Relaxed structures: Fdd2 PtF4(100) on Fm-3m SrTe(100)

5 cells of PtF4(100) on 6 of SrTe(100), with [01-3] along [011]; the film is strained by +2.3% and −1.5% in the plane and +0.1% along its normal. The learned potential PET-MAD placed the film on the substrate, for up to three pairs of terminations. DFT then relaxed up to 6 Å on each side of the interface, with the rest of the substrate held and the rest of the film rigid, and the same atoms of each slab alone.

The interface (160 F, 40 Pt, 36 Sr and 36 Te atoms), relaxed in r2SCAN+rVV10:
272
Lattice="-9.446 0 0 -4.723 -14.169 0 0 0 51.2" pbc="T T F"
Te -14.165 -14.165 6.53
Te -9.442 -14.165 6.53
Te -9.442 -9.442 6.53
Te -4.719 -9.442 6.53
Te -9.442 -4.719 6.53
Te -4.719 -4.719 6.53
Sr -11.801 -11.805 6.657
Sr -7.078 -11.805 6.657
Sr -11.801 -7.082 6.657
Sr -7.078 -7.082 6.657
Sr -7.078 -2.359 6.657
Sr -2.355 -2.359 6.657
Sr -14.162 -14.165 9.872
Sr -9.439 -14.165 9.872
Te -11.804 -11.803 9.915
Te -7.081 -11.803 9.915
Sr -9.439 -9.442 9.872
Sr -4.716 -9.442 9.872
Te -11.804 -7.081 9.915
Te -7.081 -7.081 9.915
Sr -9.439 -4.718 9.872
Sr -4.716 -4.718 9.872
Te -7.081 -2.357 9.915
Te -2.358 -2.357 9.915
Sr -11.807 -11.807 13.222
Sr -7.085 -11.807 13.222
Te -9.446 -9.446 13.222
Te -4.723 -9.446 13.222
Sr -7.085 -7.085 13.222
Sr -2.361 -7.085 13.222
Te -9.446 -4.723 13.222
Te -4.723 -4.723 13.222
Sr -7.085 -2.361 13.222
Sr -2.361 -2.361 13.222
Te -4.723 0 13.222
Te 0 0 13.222
Te -11.807 -11.807 16.562
Te -7.085 -11.807 16.562
Sr -9.446 -9.446 16.562
Sr -4.723 -9.446 16.562
Te -7.085 -7.085 16.562
Te -2.361 -7.085 16.562
Sr -9.446 -4.723 16.562
Sr -4.723 -4.723 16.562
Te -7.085 -2.361 16.562
Te -2.361 -2.361 16.562
Sr -4.723 0 16.562
Sr 0 0 16.562
Te -9.446 -0.005 19.828
Sr -7.107 -11.875 19.863
Te -4.769 -9.488 19.898
Sr -7.118 -7.104 19.903
Sr -2.383 -7.118 19.918
Te -9.488 -4.737 19.871
Te -4.726 -4.71 19.902
Sr -7.142 -2.394 19.895
Sr -2.365 -2.329 19.869
Te -4.813 -0.026 19.904
Sr -11.853 -11.818 19.961
Te -9.451 -9.513 19.991
Te -7.036 -13.067 23.043
Te -6.9 -7.48 23.089
Te -11.669 -6.725 23.116
Te -7.414 -2.721 23.134
Te -2.414 -1.651 23.126
Te -12.119 -11.739 23.26
Sr -4.828 -4.765 23.308
Sr -9.618 -9.396 23.597
Sr -5.339 -0.19 23.575
Sr -4.316 -8.989 24.549
Sr -8.967 -5.373 24.64
Sr -9.176 -0.282 24.691
F -9.735 -7.725 25.536
F -5.278 -4.903 25.612
F -9.847 -2.423 25.646
F -10.014 -13.152 25.658
F -5.576 -10.621 25.668
F -5.386 -1.58 25.692
F -9.923 -10.288 25.823
F -5.383 -7.619 26.194
F -5.678 -13.308 26.33
F -12.182 -8.903 26.299
F -7.589 -0.221 26.428
F -7.612 -5.916 26.532
F -10.354 -4.965 26.482
F -2.884 -3.215 26.578
F -7.713 -11.645 26.876
Pt -10.37 -8.805 27.05
Pt -5.732 -0.223 27.071
Pt -5.758 -5.964 27.158
Pt -5.864 -11.639 27.289
Pt -1.112 -3.208 27.273
F -3.868 -11.558 27.695
F -8.509 -8.634 27.731
F -3.855 -5.911 27.738
F -3.838 -0.17 27.659
F -8.605 -3.106 27.833
F -1.32 -1.379 28.028
F -10.793 -7.158 28.123
F -6.057 -4.227 28.097
F -10.75 -12.793 28.25
F -5.976 -9.873 28.189
F -10.913 -9.93 28.588
F -6.129 -1.491 28.559
F -6.208 -7.036 28.735
F -6.139 -12.768 28.848
F -1.767 -4.13 28.853
Pt -11.953 -11.546 29.307
Pt -7.204 -8.704 29.339
Pt -2.53 -5.949 29.332
Pt -7.202 -3.052 29.334
Pt -2.515 -0.245 29.291
F -3.425 -1.781 29.871
F -8.083 -10.213 30.028
F -3.342 -7.517 29.964
F -12.845 -13 30.092
F -8.082 -4.504 30.137
F -8.106 -13.049 30.549
F -3.404 -10.167 30.509
F -8.108 -7.337 30.541
F -3.376 -4.554 30.608
F -8.097 -1.666 30.553
F -10.432 -11.573 30.702
F -5.678 -11.46 30.709
F -5.689 -8.727 30.737
F -10.362 -8.649 30.698
F -10.43 -5.924 30.698
F -5.631 -5.816 30.701
F -5.675 -3.063 30.688
F -10.379 -2.964 30.699
F -0.985 -0.263 30.711
F -5.652 -0.147 30.703
Pt -9.663 -12.993 31.824
Pt -4.94 -10.159 31.824
Pt -9.663 -7.325 31.824
Pt -4.94 -4.491 31.824
Pt -9.663 -1.657 31.824
F -6.389 -12.9 32.933
F -11.112 -10.067 32.933
F -6.389 -7.233 32.933
F -1.666 -4.399 32.933
F -6.389 -1.565 32.933
F -11.113 -12.899 33.015
F -8.833 -11.522 32.964
F -4.103 -11.518 32.98
F -6.39 -10.065 33.015
F -8.826 -8.684 32.98
F -4.11 -8.688 32.964
F -11.113 -7.232 33.015
F -8.833 -5.854 32.964
F -4.103 -5.85 32.98
F -6.39 -4.398 33.015
F -8.826 -3.017 32.98
F -4.11 -3.021 32.964
F -1.667 -1.564 33.015
F -8.833 -0.187 32.964
F -4.103 -0.183 32.98
Pt -4.932 -12.992 34.117
Pt -9.655 -10.158 34.117
Pt -4.932 -7.324 34.117
Pt -9.655 -4.49 34.117
Pt -4.932 -1.656 34.117
F -12.709 -12.97 35.292
F -7.9 -12.928 35.28
F -5.63 -11.562 35.275
F -10.255 -11.52 35.271
F -12.623 -10.094 35.28
F -7.986 -10.136 35.292
F -10.352 -8.728 35.275
F -5.532 -8.686 35.271
F -7.9 -7.26 35.28
F -3.263 -7.302 35.292
F -10.255 -5.852 35.271
F -5.629 -5.894 35.275
F -7.986 -4.468 35.292
F -3.177 -4.426 35.28
F -10.353 -3.06 35.275
F -5.532 -3.019 35.271
F -7.9 -1.593 35.28
F -3.263 -1.634 35.292
F -5.63 -0.226 35.275
F -0.809 -0.185 35.271
Pt -7.301 -11.576 36.447
Pt -12.024 -8.742 36.447
Pt -7.301 -5.908 36.447
Pt -2.578 -3.074 36.447
Pt -7.301 -0.24 36.447
F -11.195 -12.939 37.587
F -6.464 -12.935 37.603
F -8.751 -11.482 37.638
F -4.028 -11.483 37.557
F -11.187 -10.101 37.603
F -6.471 -10.105 37.587
F -8.751 -8.65 37.557
F -4.028 -8.649 37.638
F -11.195 -7.271 37.587
F -6.464 -7.267 37.603
F -8.751 -5.815 37.638
F -4.028 -5.816 37.557
F -6.471 -4.438 37.587
F -1.741 -4.434 37.603
F -8.751 -2.982 37.557
F -4.028 -2.981 37.638
F -6.464 -1.6 37.603
F -1.749 -1.604 37.587
F -8.751 -0.147 37.638
F -4.028 -0.148 37.557
Pt -12.017 -11.575 38.74
Pt -7.294 -8.741 38.74
Pt -2.571 -5.907 38.74
Pt -7.294 -3.073 38.74
Pt -2.571 -0.239 38.74
F -12.785 -12.877 39.834
F -8.134 -12.945 39.77
F -3.411 -10.112 39.77
F -8.062 -10.044 39.834
F -8.134 -7.278 39.77
F -3.339 -7.21 39.834
F -8.062 -4.376 39.834
F -3.411 -4.444 39.77
F -8.134 -1.61 39.77
F -3.339 -1.542 39.834
F -10.511 -11.579 40.165
F -5.788 -8.746 40.165
F -10.511 -5.912 40.165
F -5.788 -3.078 40.165
F -1.065 -0.244 40.165
F -5.757 -11.552 40.524
F -10.48 -8.718 40.524
F -5.757 -5.885 40.524
F -1.034 -3.051 40.524
F -5.757 -0.217 40.524
Pt -9.491 -12.934 41.223
Pt -4.768 -10.1 41.223
Pt -9.491 -7.266 41.223
Pt -4.768 -4.432 41.223
Pt -9.491 -1.598 41.223
F -8.306 -11.425 41.802
F -3.583 -8.591 41.802
F -8.306 -5.758 41.802
F -3.583 -2.924 41.802
F -8.306 -0.09 41.802
F -8.206 -14.098 42.139
F -12.929 -11.264 42.139
F -8.206 -8.431 42.139
F -3.483 -5.597 42.139
F -8.206 -2.763 42.139
F -10.66 -12.855 42.804
F -5.937 -10.022 42.804
F -10.66 -7.188 42.804
F -5.937 -4.354 42.804
F -1.214 -1.52 42.804
Pt -12.702 -12.941 43.285
Pt -7.979 -10.107 43.285
Pt -3.256 -7.273 43.285
Pt -7.979 -4.439 43.285
Pt -3.256 -1.606 43.285
F -5.076 -12.967 43.69
F -9.799 -10.133 43.69
F -5.076 -7.299 43.69
F -9.799 -4.465 43.69
F -5.076 -1.631 43.69
F -7.606 -11.589 44.344
F -12.329 -8.755 44.344
F -7.606 -5.921 44.344
F -2.883 -3.087 44.344
F -7.606 -0.254 44.344
F -12.311 -11.722 44.644
F -7.588 -8.888 44.644
F -2.865 -6.054 44.644
F -7.588 -3.22 44.644
F -2.865 -0.387 44.644

The strained slab of Fdd2 PtF4(100) alone (160 F and 40 Pt atoms), relaxed in r2SCAN+rVV10:
200
Lattice="-9.446 0 0 -4.723 -14.169 0 0 0 32" pbc="T T F"
F -9.951 -13.199 6.695
F -5.231 -10.367 6.688
F -9.952 -7.538 6.688
F -5.231 -4.696 6.697
F -9.954 -1.861 6.697
F -5.263 -13.094 7.052
F -9.982 -10.262 7.051
F -5.254 -7.423 7.059
F -9.983 -4.589 7.057
F -5.254 -1.756 7.053
F -7.477 -11.584 7.609
F -12.199 -8.751 7.611
F -7.473 -5.917 7.616
F -2.752 -3.081 7.61
F -7.471 -0.252 7.615
Pt -5.666 -11.574 8.044
Pt -10.387 -8.743 8.045
Pt -5.66 -0.239 8.049
Pt -5.662 -5.904 8.053
Pt -10.389 -3.071 8.051
F -13.074 -11.473 8.516
F -8.349 -8.64 8.519
F -3.625 -5.806 8.523
F -8.349 -2.966 8.518
F -3.623 -0.136 8.518
F -10.592 -12.697 9.162
F -5.878 -9.868 9.162
F -10.6 -7.037 9.163
F -5.868 -4.194 9.168
F -1.15 -1.36 9.162
F -6.051 -12.884 9.54
F -10.776 -10.052 9.537
F -6.054 -7.213 9.549
F -10.776 -4.382 9.546
F -6.054 -1.543 9.548
Pt -11.913 -11.589 10.084
Pt -7.189 -8.752 10.089
Pt -2.464 -5.92 10.09
Pt -7.189 -3.083 10.088
Pt -2.466 -0.249 10.088
F -12.893 -13.062 10.762
F -8.166 -10.226 10.768
F -3.439 -7.397 10.767
F -8.168 -4.556 10.766
F -3.441 -1.726 10.764
F -8.224 -13.076 11.176
F -3.5 -10.246 11.175
F -8.224 -7.411 11.177
F -3.502 -4.578 11.176
F -8.221 -1.739 11.177
F -10.55 -11.601 11.536
F -5.764 -11.539 11.47
F -5.829 -8.765 11.542
F -10.488 -8.707 11.473
F -10.549 -5.928 11.545
F -5.762 -5.874 11.471
F -5.825 -3.096 11.54
F -1.041 -3.041 11.474
F -1.103 -0.263 11.54
F -5.765 -0.205 11.47
Pt -9.729 -13.062 12.556
Pt -5.006 -10.229 12.556
Pt -9.729 -7.395 12.556
Pt -5.006 -4.561 12.556
Pt -9.729 -1.727 12.556
F -11.179 -12.969 13.747
F -6.455 -12.97 13.665
F -8.899 -11.592 13.696
F -4.169 -11.588 13.712
F -11.179 -10.136 13.665
F -6.456 -10.135 13.747
F -8.892 -8.754 13.712
F -4.176 -8.758 13.696
F -11.179 -7.301 13.747
F -6.455 -7.303 13.665
F -8.899 -5.924 13.696
F -4.169 -5.92 13.712
F -6.456 -4.468 13.747
F -1.732 -4.469 13.665
F -8.892 -3.086 13.712
F -4.176 -3.09 13.696
F -6.455 -1.635 13.665
F -1.733 -1.634 13.747
F -8.899 -0.257 13.696
F -4.169 -0.253 13.712
Pt -4.998 -13.061 14.848
Pt -9.721 -10.228 14.848
Pt -4.998 -7.394 14.848
Pt -9.721 -4.56 14.848
Pt -4.998 -1.726 14.848
F -12.775 -13.039 16.024
F -7.966 -12.998 16.012
F -10.321 -11.59 16.003
F -5.696 -11.631 16.006
F -12.689 -10.164 16.012
F -8.052 -10.206 16.024
F -10.419 -8.797 16.006
F -5.598 -8.756 16.003
F -3.329 -7.372 16.024
F -7.966 -7.33 16.012
F -5.696 -5.964 16.006
F -10.321 -5.922 16.003
F -8.052 -4.538 16.024
F -3.243 -4.496 16.012
F -10.419 -3.13 16.006
F -5.598 -3.088 16.003
F -7.966 -1.662 16.012
F -3.329 -1.704 16.024
F -5.696 -0.296 16.006
F -0.875 -0.255 16.003
Pt -7.367 -11.646 17.179
Pt -12.091 -8.812 17.179
Pt -7.367 -5.978 17.179
Pt -2.644 -3.144 17.179
Pt -7.367 -0.31 17.179
F -11.261 -13.009 18.319
F -6.53 -13.005 18.335
F -4.094 -11.553 18.288
F -11.253 -10.171 18.335
F -6.538 -10.175 18.319
F -8.817 -8.719 18.288
F -11.261 -7.341 18.319
F -6.53 -7.337 18.335
F -4.094 -5.886 18.288
F -6.538 -4.507 18.319
F -1.807 -4.503 18.335
F -8.817 -3.052 18.288
F -6.53 -1.67 18.335
F -1.815 -1.674 18.319
F -4.094 -0.218 18.288
F -8.817 -11.552 18.37
F -4.094 -8.718 18.37
F -8.817 -5.885 18.37
F -4.094 -3.051 18.37
F -8.817 -0.217 18.37
Pt -12.083 -11.645 19.471
Pt -7.36 -8.811 19.471
Pt -2.637 -5.977 19.471
Pt -7.36 -3.143 19.471
Pt -2.637 -0.309 19.471
F -8.2 -13.015 20.502
F -3.477 -10.181 20.502
F -8.2 -7.348 20.502
F -3.477 -4.514 20.502
F -8.2 -1.68 20.502
F -12.851 -12.947 20.566
F -8.128 -10.113 20.566
F -3.405 -7.28 20.566
F -8.128 -4.446 20.566
F -3.405 -1.612 20.566
F -10.578 -11.649 20.897
F -5.854 -8.815 20.897
F -10.578 -5.981 20.897
F -5.855 -3.148 20.897
F -1.131 -0.314 20.897
F -5.823 -11.622 21.256
F -10.546 -8.788 21.256
F -5.823 -5.954 21.256
F -1.1 -3.12 21.256
F -5.823 -0.287 21.256
Pt -9.557 -13.003 21.955
Pt -4.834 -10.17 21.955
Pt -9.557 -7.336 21.955
Pt -4.834 -4.502 21.955
Pt -9.557 -1.668 21.955
F -8.372 -11.495 22.533
F -3.649 -8.661 22.533
F -8.372 -5.828 22.533
F -3.649 -2.994 22.533
F -8.372 -0.16 22.533
F -12.995 -11.334 22.871
F -8.272 -8.5 22.871
F -3.549 -5.667 22.871
F -8.272 -2.833 22.871
F -3.549 0.001 22.871
F -10.726 -12.925 23.536
F -6.003 -10.091 23.536
F -10.726 -7.258 23.536
F -6.003 -4.424 23.536
F -1.28 -1.59 23.536
Pt -12.768 -13.011 24.017
Pt -8.045 -10.177 24.017
Pt -3.322 -7.343 24.017
Pt -8.045 -4.509 24.017
Pt -3.322 -1.675 24.017
F -5.142 -13.036 24.422
F -9.865 -10.203 24.422
F -5.142 -7.369 24.422
F -9.865 -4.535 24.422
F -5.142 -1.701 24.422
F -7.673 -11.659 25.075
F -2.95 -8.825 25.075
F -7.673 -5.991 25.075
F -2.95 -3.157 25.075
F -7.673 -0.324 25.075
F -12.377 -11.792 25.375
F -7.654 -8.958 25.375
F -2.931 -6.124 25.375
F -7.654 -3.29 25.375
F -2.931 -0.456 25.375
